Relaxed structures: Ccce AuSn4(010) on P4/mmm TiAl(110)

2 cells of AuSn4(010) on 5 of TiAl(110), with [10-1] along [2-21]; the film is strained by −1.7% and −3.7% in the plane and +3.1% along its normal. The learned potential PET-MAD placed the film on the substrate, for up to three pairs of terminations. DFT then relaxed up to 6 Å on each side of the interface, with the rest of the substrate held and the rest of the film rigid, and the same atoms of each slab alone.

The interface (30 Al, 8 Au, 32 Sn and 30 Ti atoms), relaxed in r2SCAN+rVV10:
100
Lattice="-7.9371 4.0613 0 -3.9686 -8.1226 0 0 0 35.84" pbc="T T F"
Al -3.971 -6.095 6.848
Ti -9.925 -4.062 6.847
Ti -5.957 -4.062 6.847
Ti -1.988 -4.062 6.847
Al -7.94 -2.033 6.848
Al -3.971 -2.033 6.848
Ti -5.957 -0.001 6.847
Ti -1.988 0 6.847
Al -7.94 2.028 6.848
Al -3.971 2.028 6.848
Al -5.953 -6.093 8.78
Ti -7.936 -4.063 8.816
Ti -3.968 -4.063 8.816
Al -9.922 -2.032 8.78
Al -5.953 -2.032 8.78
Al -1.984 -2.032 8.78
Ti -7.936 -0.002 8.816
Ti -3.968 -0.002 8.816
Al -5.953 2.029 8.78
Ti -7.936 4.059 8.816
Al -3.97 -6.093 10.781
Ti -9.922 -4.062 10.785
Ti -5.953 -4.062 10.785
Ti -1.985 -4.062 10.785
Al -7.938 -2.032 10.781
Al -3.97 -2.032 10.781
Ti -5.953 0 10.785
Ti -1.985 0 10.785
Al -7.938 2.029 10.781
Al -3.97 2.03 10.781
Ti -3.974 -4.056 12.732
Ti -7.945 -4.042 12.714
Ti -7.933 -0.005 12.732
Ti -3.962 -0.02 12.715
Ti 0 -0.001 12.733
Al -5.959 -6.099 12.756
Al -9.928 -2.029 12.756
Al -5.953 -2.031 12.751
Al -1.979 -2.032 12.756
Al -5.948 2.037 12.757
Ti -9.92 -4.055 14.71
Ti -5.984 -4.068 14.695
Ti -1.984 -4.061 14.675
Al -7.931 -2.016 14.736
Al -3.974 -2.045 14.736
Ti -5.921 0.006 14.696
Ti -1.986 -0.006 14.71
Al -3.969 2.03 14.713
Al -3.982 -6.11 14.755
Al -7.923 2.048 14.756
Al -5.988 -6.097 16.57
Al -1.975 -2.059 16.582
Al -9.929 -2.001 16.582
Al -5.917 2.036 16.571
Ti -4.048 -4.062 16.674
Al -5.953 -2.031 16.692
Ti -7.857 -0.001 16.675
Ti -7.961 -3.962 16.758
Ti -3.944 -0.098 16.761
Ti -3.967 -8.12 16.993
Au -7.934 -6.089 18.395
Au -1.984 -4.057 18.423
Sn -5.207 -6.292 19.245
Sn -10.187 -2.731 19.291
Sn -1.711 -1.316 19.287
Sn -6.689 2.249 19.251
Sn -4.582 -3.208 19.353
Sn -7.323 -0.826 19.367
Sn -7.434 -3.793 19.853
Sn -4.465 -0.253 19.86
Sn -5.314 -7.371 22.27
Sn -1.293 -2.566 22.267
Sn -10.599 -1.479 22.267
Sn -6.58 3.323 22.27
Sn -4.505 -2.789 22.421
Sn -7.383 -1.261 22.426
Sn -7.326 -4.734 22.573
Sn -4.562 0.691 22.577
Au -4.954 -5.071 24.081
Au -8.921 -3.038 24.094
Au -2.968 -1.008 24.094
Au -6.939 1.021 24.081
Sn -6.586 -6.78 25.67
Sn -3.315 -6.75 25.73
Sn -9.276 -5.385 25.663
Sn -6.592 -3.385 25.732
Sn -3.323 -3.354 25.663
Sn -8.57 -0.688 25.67
Sn -5.3 -0.658 25.73
Sn -8.576 2.707 25.732
Sn -3.075 -5.774 28.512
Sn -6.853 -4.37 28.516
Sn -5.059 0.318 28.512
Sn -8.838 1.722 28.516
Sn -9.582 -5.045 28.561
Sn -3.629 -3.015 28.561
Sn -8.279 -1.036 28.571
Sn -2.326 0.994 28.571
Au -3.968 -8.118 29.212
Au -5.952 -2.026 29.212

The strained slab of Ccce AuSn4(010) alone (8 Au and 32 Sn atoms), relaxed in r2SCAN+rVV10:
40
Lattice="-7.9371 4.0613 0 -3.9686 -8.1226 0 0 0 24" pbc="T T F"
Au -7.927 -6.091 6.91
Au -9.911 0.001 6.911
Sn -5.655 -7.222 7.449
Sn -4.246 -2.929 7.446
Sn -7.64 -1.13 7.449
Sn -6.23 3.163 7.446
Sn -6.878 -3.817 7.625
Sn -10.96 -2.274 7.621
Sn -0.925 -1.786 7.625
Sn -5.007 -0.243 7.621
Sn -5.292 -7.433 10.422
Sn -10.555 -4.748 10.421
Sn -7.276 -4.74 10.441
Sn -4.603 -2.717 10.421
Sn -1.323 -2.709 10.441
Sn -10.556 -1.351 10.439
Sn -7.276 -1.341 10.422
Sn -4.603 0.68 10.439
Au -4.947 -5.077 11.999
Au -8.914 -3.044 12.012
Au -2.961 -1.013 12.012
Au -6.931 1.015 11.999
Sn -6.579 -6.786 13.588
Sn -3.308 -6.755 13.648
Sn -9.269 -5.39 13.581
Sn -3.316 -3.36 13.581
Sn -8.563 -0.694 13.588
Sn -5.292 -0.663 13.648
Sn -6.584 -3.391 13.65
Sn -8.569 2.701 13.65
Sn -3.068 -5.78 16.43
Sn -6.846 -4.375 16.434
Sn -5.052 0.312 16.43
Sn -8.83 1.717 16.434
Sn -9.574 -5.051 16.479
Sn -3.621 -3.02 16.479
Sn -8.271 -1.042 16.489
Sn -2.318 0.989 16.489
Au -11.898 -4.062 17.13
Au -5.945 -2.032 17.13
